Relaxed surfaces of Mo2Ti6N7 (P4/mmm)

Miller indices refer to the conventional cell with roughly a = 4.2 Å, c = 8.5 Å. A slab's termination, or an adsorbate's site, needn't be the most stable one. Unless it was free, the lattice is the bulk crystal's, which may come from another functional.

A (001) slab (4 Mo, 14 N and 12 Ti atoms), relaxed in r2SCAN with the first 15 atoms held:
30
Lattice="4.2256 0 0 0 4.2256 0 0 0 29.482" pbc="T T F"
N 2.113 0 6.042
N 0 2.113 6.042
Ti 0 0 6.261
Ti 2.113 2.113 6.302
N 0 0 8.226
Mo 2.113 0 8.242
Mo 0 2.113 8.242
Ti 0 0 10.296
Ti 2.113 2.113 10.302
N 2.113 0 10.387
N 0 2.113 10.387
N 0 0 12.456
Ti 2.113 0 12.456
Ti 0 2.113 12.456
N 2.113 2.113 12.456
N 2.113 0 14.538
N 0 2.113 14.538
Ti 0 0 14.585
Ti 2.113 2.113 14.598
N 0 0 16.65
Mo 2.113 0 16.669
Mo 0 2.113 16.669
Ti 0 0 18.684
Ti 2.113 2.113 18.707
N 2.113 0 18.815
N 0 2.113 18.815
Ti 2.113 0 20.75
Ti 0 2.113 20.75
N 0 0 20.946
N 2.113 2.113 20.865

A (001) slab (4 Mo, 14 N and 12 Ti atoms), relaxed in r2SCAN with the first 15 atoms held:
30
Lattice="4.2256 0 0 0 4.2256 0 0 0 29.482" pbc="T T F"
N 0 0 6.034
N 2.113 2.113 6.112
Ti 2.113 0 6.226
Ti 0 2.113 6.226
N 2.113 0 8.166
N 0 2.113 8.166
Ti 0 0 8.285
Ti 2.113 2.113 8.266
N 0 0 10.313
Mo 2.113 0 10.313
Mo 0 2.113 10.313
Ti 0 0 12.365
Ti 2.113 2.113 12.372
N 2.113 0 12.456
N 0 2.113 12.456
N 0 0 14.534
Ti 2.113 0 14.523
Ti 0 2.113 14.523
N 2.113 2.113 14.523
N 2.113 0 16.59
N 0 2.113 16.59
Ti 0 0 16.696
Ti 2.113 2.113 16.668
Mo 2.113 0 18.737
Mo 0 2.113 18.737
N 0 0 18.76
Ti 0 0 20.72
Ti 2.113 2.113 20.676
N 2.113 0 20.938
N 0 2.113 20.938

A (001) slab with H added as an adsorbate (1 H, 16 Mo, 56 N and 48 Ti atoms), relaxed in r2SCAN with the first 60 atoms held:
121
Lattice="8.4512 0 0 0 8.4512 0 0 0 29.482" pbc="T T F"
N 2.113 0 6.042
N 6.338 0 6.042
N 0 2.113 6.042
N 4.226 2.113 6.042
N 2.113 4.226 6.042
N 6.338 4.226 6.042
N 0 6.338 6.042
N 4.226 6.338 6.042
Ti 0 0 6.261
Ti 4.226 0 6.261
Ti 2.113 2.113 6.302
Ti 6.338 2.113 6.302
Ti 0 4.226 6.261
Ti 4.226 4.226 6.261
Ti 2.113 6.338 6.302
Ti 6.338 6.338 6.302
N 0 0 8.226
Mo 2.113 0 8.242
N 4.226 0 8.226
Mo 6.338 0 8.242
Mo 0 2.113 8.242
Mo 4.226 2.113 8.242
N 0 4.226 8.226
Mo 2.113 4.226 8.242
N 4.226 4.226 8.226
Mo 6.338 4.226 8.242
Mo 0 6.338 8.242
Mo 4.226 6.338 8.242
Ti 0 0 10.296
Ti 4.226 0 10.296
Ti 2.113 2.113 10.302
Ti 6.338 2.113 10.302
Ti 0 4.226 10.296
Ti 4.226 4.226 10.296
Ti 2.113 6.338 10.302
Ti 6.338 6.338 10.302
N 2.113 0 10.387
N 6.338 0 10.387
N 0 2.113 10.387
N 4.226 2.113 10.387
N 2.113 4.226 10.387
N 6.338 4.226 10.387
N 0 6.338 10.387
N 4.226 6.338 10.387
N 0 0 12.456
Ti 2.113 0 12.456
N 4.226 0 12.456
Ti 6.338 0 12.456
Ti 0 2.113 12.456
N 2.113 2.113 12.456
Ti 4.226 2.113 12.456
N 6.338 2.113 12.456
N 0 4.226 12.456
Ti 2.113 4.226 12.456
N 4.226 4.226 12.456
Ti 6.338 4.226 12.456
Ti 0 6.338 12.456
N 2.113 6.338 12.456
Ti 4.226 6.338 12.456
N 6.338 6.338 12.456
N 2.112 0.001 14.542
N 6.339 0.001 14.541
N 0 2.113 14.518
N 4.226 2.113 14.542
N 2.112 4.225 14.542
N 6.339 4.225 14.541
N 0 6.338 14.53
N 4.226 6.338 14.542
Ti 2.114 2.113 14.596
Ti 6.336 2.113 14.597
Ti -0.001 4.235 14.595
Ti 4.226 4.231 14.589
Ti 2.117 6.338 14.591
Ti 6.334 6.338 14.591
Ti -0.001 8.441 14.595
Ti 4.226 8.446 14.589
N 4.225 0.001 16.647
Mo 0 2.113 16.648
N 4.225 4.225 16.647
Mo 2.111 0.002 16.673
Mo 6.339 0.006 16.674
Mo 4.225 2.113 16.684
N 0 4.229 16.652
Mo 2.111 4.224 16.673
Mo 6.339 4.22 16.674
Mo 0 6.338 16.651
Mo 4.226 6.338 16.679
N 0 8.448 16.652
Ti 4.225 0.01 18.675
Ti 8.45 0.067 18.696
Ti 2.069 2.113 18.725
Ti 6.38 2.113 18.725
Ti 4.225 4.216 18.675
Ti 8.45 4.158 18.696
Ti 2.105 6.338 18.707
Ti 6.344 6.338 18.708
N -0.001 2.113 18.815
N 4.224 2.113 18.824
N 2.114 4.227 18.822
N 6.335 4.227 18.822
N 4.225 6.338 18.821
N 8.45 6.338 18.799
N 2.114 8.449 18.822
N 6.335 8.45 18.822
Ti 8.449 6.338 20.738
Ti 4.223 2.113 20.752
Ti 2.117 4.229 20.762
Ti 6.333 4.228 20.762
Ti 4.225 6.338 20.754
Ti 2.117 8.448 20.762
Ti 6.333 8.449 20.762
N 4.225 0.003 20.944
N 2.118 2.113 20.861
N 6.33 2.113 20.86
N -0.001 4.243 20.898
N 4.225 4.222 20.944
N 2.107 6.338 20.864
N 6.342 6.338 20.865
N -0.001 8.434 20.898
Ti 0.001 2.113 20.991
H 8.448 2.113 22.751

A (001) slab with H added as an adsorbate (1 H, 16 Mo, 56 N and 48 Ti atoms), relaxed in r2SCAN with the first 60 atoms held:
121
Lattice="8.4512 0 0 0 8.4512 0 0 0 29.482" pbc="T T F"
N 0 0 6.034
N 4.226 0 6.034
N 0 4.226 6.034
N 4.226 4.226 6.034
N 2.113 2.113 6.112
N 6.338 2.113 6.112
N 2.113 6.338 6.112
N 6.338 6.338 6.112
Ti 2.113 0 6.226
Ti 6.338 0 6.226
Ti 0 2.113 6.226
Ti 4.226 2.113 6.226
Ti 2.113 4.226 6.226
Ti 6.338 4.226 6.226
Ti 0 6.338 6.226
Ti 4.226 6.338 6.226
N 2.113 0 8.166
N 6.338 0 8.166
N 0 2.113 8.166
N 4.226 2.113 8.166
N 2.113 4.226 8.166
N 6.338 4.226 8.166
N 0 6.338 8.166
N 4.226 6.338 8.166
Ti 0 0 8.285
Ti 4.226 0 8.285
Ti 2.113 2.113 8.266
Ti 6.338 2.113 8.266
Ti 0 4.226 8.285
Ti 4.226 4.226 8.285
Ti 2.113 6.338 8.266
Ti 6.338 6.338 8.266
N 0 0 10.313
Mo 2.113 0 10.313
N 4.226 0 10.313
Mo 6.338 0 10.313
Mo 0 2.113 10.313
Mo 4.226 2.113 10.313
N 0 4.226 10.313
Mo 2.113 4.226 10.313
N 4.226 4.226 10.313
Mo 6.338 4.226 10.313
Mo 0 6.338 10.313
Mo 4.226 6.338 10.313
Ti 0 0 12.365
Ti 4.226 0 12.365
Ti 2.113 2.113 12.372
Ti 6.338 2.113 12.372
Ti 0 4.226 12.365
Ti 4.226 4.226 12.365
Ti 2.113 6.338 12.372
Ti 6.338 6.338 12.372
N 2.113 0 12.456
N 6.338 0 12.456
N 0 2.113 12.456
N 4.226 2.113 12.456
N 2.113 4.226 12.456
N 6.338 4.226 12.456
N 0 6.338 12.456
N 4.226 6.338 12.456
N 2.113 2.113 14.522
Ti 4.228 2.113 14.527
N 6.338 2.113 14.526
Ti 8.449 2.113 14.527
Ti 2.113 4.228 14.527
N 4.228 4.228 14.534
Ti 6.338 4.229 14.518
N 8.449 4.228 14.534
N 2.113 6.338 14.526
Ti 4.229 6.338 14.518
N 6.338 6.338 14.532
Ti 8.448 6.338 14.518
Ti 2.113 8.449 14.527
N 4.228 8.449 14.534
Ti 6.338 8.448 14.518
N 8.449 8.449 14.534
N 2.113 0 16.572
N 0 2.113 16.572
N 4.226 2.113 16.572
N 2.113 4.226 16.572
N 6.338 4.227 16.6
N 4.227 6.338 16.6
N 8.45 6.338 16.6
N 6.338 8.45 16.6
Ti 0.006 0.006 16.715
Ti 4.219 0.006 16.715
Ti 2.113 2.113 16.67
Ti 6.338 2.113 16.693
Ti 0.006 4.219 16.715
Ti 4.219 4.219 16.715
Ti 2.113 6.338 16.693
Ti 6.338 6.338 16.674
Mo 4.241 2.113 18.7
Mo 8.436 2.113 18.7
Mo 2.113 4.241 18.7
Mo 2.113 8.436 18.7
N 0.008 0.008 18.78
N 4.218 0.008 18.78
Mo 6.338 0.021 18.763
N 0.008 4.218 18.78
N 4.218 4.218 18.78
Mo 6.338 4.205 18.763
Mo 0.021 6.338 18.763
Mo 4.205 6.338 18.763
Ti 6.338 2.113 20.697
Ti 4.248 4.248 20.734
Ti 8.429 4.248 20.734
Ti 2.113 6.338 20.697
Ti 6.338 6.338 20.701
Ti 4.248 8.429 20.734
Ti 8.429 8.429 20.734
N 2.113 0.002 20.88
N 0.002 2.113 20.88
N 4.224 2.113 20.88
N 2.113 4.224 20.88
N 6.338 0.005 20.975
Ti 2.113 2.113 21.005
N 6.338 4.22 20.975
N 0.005 6.338 20.975
N 4.22 6.338 20.975
H 2.113 2.113 22.74

A (001) slab with N added as an adsorbate (16 Mo, 57 N and 48 Ti atoms), relaxed in r2SCAN with the first 60 atoms held:
121
Lattice="8.4512 0 0 0 8.4512 0 0 0 29.482" pbc="T T F"
N 2.113 0 6.042
N 6.338 0 6.042
N 0 2.113 6.042
N 4.226 2.113 6.042
N 2.113 4.226 6.042
N 6.338 4.226 6.042
N 0 6.338 6.042
N 4.226 6.338 6.042
Ti 0 0 6.261
Ti 4.226 0 6.261
Ti 2.113 2.113 6.302
Ti 6.338 2.113 6.302
Ti 0 4.226 6.261
Ti 4.226 4.226 6.261
Ti 2.113 6.338 6.302
Ti 6.338 6.338 6.302
N 0 0 8.226
Mo 2.113 0 8.242
N 4.226 0 8.226
Mo 6.338 0 8.242
Mo 0 2.113 8.242
Mo 4.226 2.113 8.242
N 0 4.226 8.226
Mo 2.113 4.226 8.242
N 4.226 4.226 8.226
Mo 6.338 4.226 8.242
Mo 0 6.338 8.242
Mo 4.226 6.338 8.242
Ti 0 0 10.296
Ti 4.226 0 10.296
Ti 2.113 2.113 10.302
Ti 6.338 2.113 10.302
Ti 0 4.226 10.296
Ti 4.226 4.226 10.296
Ti 2.113 6.338 10.302
Ti 6.338 6.338 10.302
N 2.113 0 10.387
N 6.338 0 10.387
N 0 2.113 10.387
N 4.226 2.113 10.387
N 2.113 4.226 10.387
N 6.338 4.226 10.387
N 0 6.338 10.387
N 4.226 6.338 10.387
N 0 0 12.456
Ti 2.113 0 12.456
N 4.226 0 12.456
Ti 6.338 0 12.456
Ti 0 2.113 12.456
N 2.113 2.113 12.456
Ti 4.226 2.113 12.456
N 6.338 2.113 12.456
N 0 4.226 12.456
Ti 2.113 4.226 12.456
N 4.226 4.226 12.456
Ti 6.338 4.226 12.456
Ti 0 6.338 12.456
N 2.113 6.338 12.456
Ti 4.226 6.338 12.456
N 6.338 6.338 12.456
N 2.113 0.001 14.535
N 6.338 -0.001 14.542
N 4.225 2.113 14.535
N 8.45 2.114 14.524
N 2.112 4.228 14.525
N 4.226 6.339 14.542
Ti 8.448 0.017 14.586
Ti 2.119 2.107 14.594
Ti 6.332 2.114 14.592
Ti 0.018 4.208 14.6
Ti 4.209 4.229 14.587
N 6.338 4.225 14.552
N 0.001 6.339 14.552
Ti 2.112 6.345 14.592
Ti 6.341 6.337 14.59
Ti 4.229 8.448 14.581
N 0.001 0 16.645
N 4.225 0 16.636
Mo 8.447 2.119 16.645
Mo 2.108 4.23 16.646
N 4.225 4.225 16.645
Mo 2.111 0.002 16.671
Mo 6.34 0.005 16.675
Mo 4.224 2.115 16.671
Mo 6.341 4.229 16.702
N 8.448 4.229 16.664
Mo 4.221 6.338 16.675
Mo 8.449 6.337 16.701
Ti 0.008 0.021 18.675
Ti 2.098 2.128 18.692
Ti 6.379 2.124 18.718
Ti 0.019 4.207 18.692
Ti 4.205 4.218 18.675
Ti 2.102 6.298 18.718
Ti 6.34 6.337 18.71
Ti 4.23 8.448 18.655
N 6.34 0.008 18.82
N 0.009 2.114 18.836
N 4.239 2.105 18.804
N 2.113 4.218 18.837
N 6.33 4.23 18.827
N 4.218 6.338 18.82
N 8.447 6.348 18.826
N 2.122 8.439 18.805
Ti 4.23 2.075 20.733
Ti 8.433 6.431 20.75
Ti 2.151 8.448 20.733
Ti 6.315 0.012 20.755
N 2.176 2.05 20.783
Ti 6.247 4.245 20.75
Ti 4.215 6.362 20.755
Ti 0.052 2.101 20.886
N 6.348 2.131 20.874
Ti 2.125 4.175 20.885
N 2.096 6.33 20.875
N 6.327 6.351 20.861
N 4.233 8.445 20.946
N 0.009 0.022 20.96
N 4.205 4.218 20.96
N 8.367 4.314 21.006
N 0.567 3.659 22.057

A (001) slab with N added as an adsorbate (16 Mo, 57 N and 48 Ti atoms), relaxed in r2SCAN with the first 60 atoms held:
121
Lattice="8.4512 0 0 0 8.4512 0 0 0 29.482" pbc="T T F"
N 0 0 6.034
N 4.226 0 6.034
N 0 4.226 6.034
N 4.226 4.226 6.034
N 2.113 2.113 6.112
N 6.338 2.113 6.112
N 2.113 6.338 6.112
N 6.338 6.338 6.112
Ti 2.113 0 6.226
Ti 6.338 0 6.226
Ti 0 2.113 6.226
Ti 4.226 2.113 6.226
Ti 2.113 4.226 6.226
Ti 6.338 4.226 6.226
Ti 0 6.338 6.226
Ti 4.226 6.338 6.226
N 2.113 0 8.166
N 6.338 0 8.166
N 0 2.113 8.166
N 4.226 2.113 8.166
N 2.113 4.226 8.166
N 6.338 4.226 8.166
N 0 6.338 8.166
N 4.226 6.338 8.166
Ti 0 0 8.285
Ti 4.226 0 8.285
Ti 2.113 2.113 8.266
Ti 6.338 2.113 8.266
Ti 0 4.226 8.285
Ti 4.226 4.226 8.285
Ti 2.113 6.338 8.266
Ti 6.338 6.338 8.266
N 0 0 10.313
Mo 2.113 0 10.313
N 4.226 0 10.313
Mo 6.338 0 10.313
Mo 0 2.113 10.313
Mo 4.226 2.113 10.313
N 0 4.226 10.313
Mo 2.113 4.226 10.313
N 4.226 4.226 10.313
Mo 6.338 4.226 10.313
Mo 0 6.338 10.313
Mo 4.226 6.338 10.313
Ti 0 0 12.365
Ti 4.226 0 12.365
Ti 2.113 2.113 12.372
Ti 6.338 2.113 12.372
Ti 0 4.226 12.365
Ti 4.226 4.226 12.365
Ti 2.113 6.338 12.372
Ti 6.338 6.338 12.372
N 2.113 0 12.456
N 6.338 0 12.456
N 0 2.113 12.456
N 4.226 2.113 12.456
N 2.113 4.226 12.456
N 6.338 4.226 12.456
N 0 6.338 12.456
N 4.226 6.338 12.456
N -0.001 0 14.532
Ti 2.11 0 14.53
N 4.229 0 14.529
Ti 6.342 0.001 14.52
N 2.111 2.114 14.524
Ti 4.229 2.115 14.524
N 6.34 2.112 14.529
Ti 8.45 2.105 14.52
N 0 4.225 14.534
Ti 2.111 4.227 14.523
N 4.228 4.227 14.533
Ti 6.341 4.223 14.52
N 2.112 6.339 14.524
Ti 4.229 6.337 14.516
N 6.338 6.337 14.53
Ti 8.448 6.346 14.518
N 2.111 0.004 16.567
N 6.342 0.002 16.59
N 0 2.113 16.609
N 4.225 2.113 16.579
N 2.112 4.225 16.58
N 6.339 4.224 16.592
N 0.001 6.339 16.587
N 4.226 6.338 16.584
Ti 4.232 0 16.702
Ti 2.107 2.111 16.667
Ti 6.342 2.114 16.686
Ti 0.001 4.231 16.713
Ti 4.222 4.226 16.711
Ti 2.114 6.341 16.672
Ti 6.338 6.337 16.675
Ti 8.448 8.448 16.727
Mo 6.353 0.016 18.746
Mo 4.248 2.108 18.709
Mo 2.095 4.223 18.721
Mo 6.323 4.215 18.742
Mo 0.027 6.344 18.736
Mo 4.224 6.336 18.729
Mo 2.105 8.43 18.696
N 0.008 0.008 18.823
N 4.224 0.003 18.758
Mo 0.035 2.108 18.762
N 4.205 4.219 18.773
N 8.442 4.224 18.762
Ti 6.262 2.147 20.672
Ti 4.219 4.257 20.72
Ti 8.395 4.33 20.709
Ti 2.14 6.339 20.679
Ti 6.316 6.362 20.676
Ti 4.252 8.426 20.707
Ti 0.024 0.007 20.847
Ti 2.107 2.085 20.848
N 2.202 8.364 20.824
N 6.342 0.022 20.948
N 4.202 2.113 20.927
N 2.102 4.223 20.916
N 6.317 4.265 20.948
N 4.238 6.336 20.948
N 0.007 6.374 20.946
N 8.336 2.226 20.998
N 0.589 1.558 22.001
